Relaxed structures: Pnma TiSi(110) on R-3m Bi(01-12)

3 cells of TiSi(110) on 5 of Bi(01-12), with [001] along [01-1-1]; the film is strained by +1.3% and −3.9% in the plane and +0.9% along its normal. The learned potential PET-MAD placed the film on the substrate, for up to three pairs of terminations. DFT then relaxed up to 6 Å on each side of the interface, with the rest of the substrate held and the rest of the film rigid, and the same atoms of each slab alone.

The interface (40 Bi, 48 Si and 48 Ti atoms), relaxed in r2SCAN+rVV10:
136
Lattice="0 4.7916 0 -22.6184 0 0 0 0 38.4" pbc="T T F"
Bi -20.365 0.256 7.422
Bi -15.842 0.256 7.422
Bi -11.318 0.256 7.422
Bi -6.794 0.256 7.422
Bi -2.271 0.256 7.422
Bi -18.104 3.027 7.359
Bi -13.581 3.027 7.359
Bi -9.057 3.027 7.359
Bi -4.533 3.027 7.359
Bi -0.009 3.027 7.359
Bi -18.102 2.61 10.435
Bi -13.578 2.61 10.435
Bi -9.055 2.61 10.435
Bi -4.531 2.61 10.435
Bi -0.007 2.61 10.435
Bi -20.364 0.551 10.472
Bi -15.841 0.551 10.472
Bi -11.317 0.551 10.472
Bi -6.793 0.551 10.472
Bi -2.27 0.551 10.472
Bi -6.723 0.079 13.615
Bi -22.607 2.915 13.641
Bi -4.498 2.83 13.689
Bi -18.059 2.925 13.722
Bi -9.11 2.983 13.671
Bi -20.329 0.134 13.779
Bi -2.296 0.084 13.759
Bi -15.881 0.205 13.761
Bi -11.279 0.274 13.797
Bi -13.564 3.046 13.774
Bi -6.556 0.42 16.721
Bi -0.11 2.229 16.761
Bi -8.79 2.545 16.871
Bi -13.101 3.155 16.937
Bi -20.503 4.738 17
Bi -2.283 0.146 17.14
Bi -15.586 1.138 17.14
Bi -18.509 2.233 17.739
Bi -4.522 2.631 17.736
Bi -11.137 0.878 17.892
Ti -22.482 3.846 19.094
Ti -14.94 3.761 19.091
Ti -7.343 3.754 19.127
Si -21.47 1.421 19.411
Si -13.924 1.303 19.462
Si -6.447 1.317 19.487
Si -9.819 3.701 19.623
Si -2.323 3.654 19.681
Si -17.338 3.785 19.719
Ti -16.515 1.414 20.186
Ti -8.973 1.373 20.195
Ti -1.392 1.374 20.215
Ti -11.952 2.589 20.591
Ti -4.453 2.628 20.708
Ti -19.52 2.665 20.65
Si -11.193 0.249 21.012
Si -18.746 0.327 20.967
Si -3.644 0.304 20.971
Si -21.998 2.741 21.317
Si -14.449 2.695 21.307
Si -6.915 2.692 21.355
Ti -13.648 0.216 21.778
Ti -6.086 0.221 21.782
Ti -21.172 0.274 21.77
Ti -16.619 3.778 22.23
Ti -9.096 3.761 22.197
Ti -1.54 3.794 22.212
Si -15.811 1.31 22.652
Si -8.27 1.289 22.661
Si -0.72 1.324 22.664
Si -19.092 3.733 22.91
Si -11.563 3.683 22.91
Si -4 3.72 22.923
Ti -18.277 1.4 23.356
Ti -10.733 1.367 23.355
Ti -3.196 1.388 23.369
Ti -13.735 2.637 23.788
Ti -6.189 2.642 23.808
Ti -21.269 2.66 23.793
Si -20.448 0.334 24.245
Si -12.908 0.315 24.243
Si -5.366 0.324 24.25
Si -16.206 2.721 24.52
Si -8.67 2.719 24.514
Si -1.129 2.725 24.519
Ti -15.391 0.255 24.96
Ti -7.851 0.255 24.96
Ti -0.312 0.255 24.96
Ti -18.382 3.775 25.401
Ti -10.842 3.775 25.401
Ti -3.303 3.775 25.401
Si -17.571 1.308 25.847
Si -10.032 1.308 25.847
Si -2.492 1.308 25.847
Si -20.846 3.705 26.102
Si -13.307 3.705 26.102
Si -5.767 3.705 26.102
Ti -20.041 1.388 26.531
Ti -12.501 1.388 26.531
Ti -4.962 1.388 26.531
Ti -15.463 2.642 26.992
Ti -7.924 2.642 26.992
Ti -0.384 2.642 26.992
Si -22.202 0.306 27.43
Si -14.663 0.306 27.43
Si -7.123 0.306 27.43
Si -17.926 2.742 27.658
Si -10.386 2.742 27.658
Si -2.847 2.742 27.658
Ti -17.105 0.254 28.145
Ti -9.566 0.254 28.145
Ti -2.026 0.254 28.145
Ti -20.093 3.799 28.562
Ti -12.553 3.799 28.562
Ti -5.014 3.799 28.562
Si -19.285 1.342 28.975
Si -11.745 1.342 28.975
Si -4.206 1.342 28.975
Si -22.516 3.737 29.417
Si -14.977 3.737 29.417
Si -7.437 3.737 29.417
Ti -21.73 1.393 29.656
Ti -14.191 1.393 29.656
Ti -6.651 1.393 29.656
Ti -17.196 2.63 30.052
Ti -9.657 2.63 30.052
Ti -2.117 2.63 30.052
Si -16.328 0.313 30.747
Si -8.789 0.313 30.747
Si -1.249 0.313 30.747
Si -19.715 2.585 30.949
Si -12.176 2.585 30.949
Si -4.637 2.585 30.949
Ti -18.787 0.174 31.071
Ti -11.248 0.174 31.071
Ti -3.708 0.174 31.071

The strained slab of Pnma TiSi(110) alone (48 Si and 48 Ti atoms), relaxed in r2SCAN+rVV10:
96
Lattice="0 4.7916 0 -22.6184 0 0 0 0 25.6" pbc="T T F"
Ti -22.477 3.823 6.88
Ti -14.937 3.823 6.88
Ti -7.398 3.823 6.88
Si -21.55 1.413 6.992
Si -14.011 1.413 6.992
Si -6.471 1.413 6.992
Si -17.379 3.654 7.216
Si -9.84 3.654 7.216
Si -2.3 3.654 7.216
Ti -16.491 1.359 7.905
Ti -8.951 1.359 7.905
Ti -1.411 1.359 7.905
Ti -19.528 2.592 8.29
Ti -11.988 2.592 8.29
Ti -4.449 2.592 8.29
Si -18.718 0.259 8.54
Si -11.179 0.259 8.54
Si -3.639 0.259 8.54
Si -21.972 2.651 8.982
Si -14.433 2.651 8.982
Si -6.893 2.651 8.982
Ti -21.161 0.196 9.368
Ti -13.621 0.196 9.368
Ti -6.082 0.196 9.368
Ti -16.609 3.744 9.824
Ti -9.07 3.744 9.824
Ti -1.53 3.744 9.824
Si -15.784 1.268 10.316
Si -8.245 1.268 10.316
Si -0.706 1.268 10.316
Si -19.067 3.695 10.528
Si -11.527 3.695 10.528
Si -3.988 3.695 10.528
Ti -18.257 1.363 10.979
Ti -10.718 1.363 10.979
Ti -3.178 1.363 10.979
Ti -21.237 2.62 11.427
Ti -13.698 2.62 11.427
Ti -6.158 2.62 11.427
Si -20.421 0.298 11.859
Si -12.882 0.298 11.859
Si -5.342 0.298 11.859
Si -16.177 2.699 12.145
Si -8.637 2.699 12.145
Si -1.098 2.699 12.145
Ti -15.354 0.227 12.582
Ti -7.815 0.227 12.582
Ti -0.275 0.227 12.582
Ti -18.345 3.747 13.022
Ti -10.806 3.747 13.022
Ti -3.266 3.747 13.022
Si -17.535 1.28 13.469
Si -9.996 1.28 13.469
Si -2.456 1.28 13.469
Si -20.81 3.677 13.724
Si -13.27 3.677 13.724
Si -5.731 3.677 13.724
Ti -20.004 1.36 14.153
Ti -12.465 1.36 14.153
Ti -4.925 1.36 14.153
Ti -15.427 2.615 14.614
Ti -7.888 2.615 14.614
Ti -0.348 2.615 14.614
Si -22.166 0.278 15.052
Si -14.626 0.278 15.052
Si -7.087 0.278 15.052
Si -17.89 2.714 15.28
Si -10.35 2.714 15.28
Si -2.811 2.714 15.28
Ti -17.069 0.227 15.767
Ti -9.53 0.227 15.767
Ti -1.99 0.227 15.767
Ti -20.056 3.772 16.184
Ti -12.517 3.772 16.184
Ti -4.978 3.772 16.184
Si -19.249 1.315 16.597
Si -11.709 1.315 16.597
Si -4.17 1.315 16.597
Si -22.48 3.71 17.039
Si -14.94 3.71 17.039
Si -7.401 3.71 17.039
Ti -21.694 1.365 17.278
Ti -14.154 1.365 17.278
Ti -6.615 1.365 17.278
Ti -17.16 2.602 17.674
Ti -9.62 2.602 17.674
Ti -2.081 2.602 17.674
Si -16.292 0.285 18.369
Si -8.752 0.285 18.369
Si -1.213 0.285 18.369
Si -19.679 2.557 18.571
Si -12.14 2.557 18.571
Si -4.6 2.557 18.571
Ti -18.751 0.146 18.693
Ti -11.211 0.146 18.693
Ti -3.672 0.146 18.693

The strained slab of Pnma TiSi(110) alone (48 Si and 48 Ti atoms), relaxed in r2SCAN+rVV10:
96
Lattice="0 4.7916 0 -22.6184 0 0 0 0 25.92" pbc="T T F"
Si -16.673 4.749 6.641
Si -9.133 4.75 6.641
Si -1.594 4.749 6.641
Ti -15.956 2.302 7.291
Ti -8.417 2.302 7.291
Ti -0.877 2.302 7.291
Ti -18.815 1.087 7.751
Ti -11.276 1.087 7.751
Ti -3.736 1.087 7.751
Si -18.117 3.432 7.894
Si -10.578 3.432 7.894
Si -3.038 3.432 7.894
Si -21.319 1.002 8.136
Si -13.78 1.002 8.136
Si -6.24 1.002 8.136
Ti -20.481 3.446 8.837
Ti -12.941 3.446 8.837
Ti -5.402 3.446 8.837
Ti -15.934 4.689 9.166
Ti -8.394 4.689 9.166
Ti -0.855 4.689 9.166
Si -15.089 2.369 9.633
Si -7.55 2.369 9.634
Si -0.01 2.369 9.633
Si -18.396 4.743 9.93
Si -10.857 4.743 9.93
Si -3.317 4.743 9.93
Ti -17.578 2.292 10.324
Ti -10.039 2.292 10.324
Ti -2.499 2.292 10.324
Ti -20.58 1.036 10.758
Ti -13.041 1.036 10.758
Ti -5.501 1.036 10.758
Si -19.747 3.352 11.261
Si -12.208 3.352 11.261
Si -4.668 3.352 11.261
Si -15.516 0.961 11.484
Si -7.976 0.961 11.484
Si -0.437 0.961 11.484
Ti -22.235 3.435 11.937
Ti -14.696 3.435 11.938
Ti -7.156 3.435 11.938
Ti -17.676 4.703 12.383
Ti -10.136 4.703 12.383
Ti -2.597 4.703 12.383
Si -16.876 2.379 12.826
Si -9.336 2.379 12.826
Si -1.797 2.379 12.826
Si -20.163 4.783 13.095
Si -12.623 4.783 13.095
Si -5.084 4.783 13.095
Ti -19.353 2.315 13.54
Ti -11.813 2.315 13.54
Ti -4.274 2.315 13.54
Ti -22.325 1.051 13.963
Ti -14.786 1.051 13.963
Ti -7.246 1.051 13.963
Si -21.512 3.362 14.41
Si -13.972 3.362 14.41
Si -6.433 3.362 14.41
Si -17.252 0.954 14.657
Si -9.713 0.954 14.657
Si -2.173 0.954 14.657
Ti -16.426 3.438 15.151
Ti -8.886 3.438 15.151
Ti -1.347 3.438 15.151
Ti -19.419 4.699 15.563
Ti -11.88 4.699 15.563
Ti -4.34 4.699 15.563
Si -18.607 2.358 15.962
Si -11.067 2.358 15.962
Si -3.528 2.358 15.962
Si -21.898 4.774 16.263
Si -14.359 4.774 16.263
Si -6.819 4.774 16.263
Ti -21.064 2.307 16.712
Ti -13.525 2.307 16.712
Ti -5.985 2.307 16.712
Ti -16.497 1.078 17.061
Ti -8.957 1.078 17.061
Ti -1.418 1.078 17.061
Si -15.674 3.431 17.757
Si -8.134 3.431 17.757
Si -0.595 3.431 17.757
Si -18.881 1.051 17.98
Si -11.342 1.051 17.98
Si -3.803 1.051 17.98
Ti -18.178 3.482 18.135
Ti -10.638 3.482 18.135
Ti -3.099 3.482 18.135
Ti -21.029 4.706 18.605
Ti -13.489 4.706 18.605
Ti -5.949 4.706 18.605
Si -20.326 2.334 19.267
Si -12.786 2.334 19.267
Si -5.247 2.334 19.267
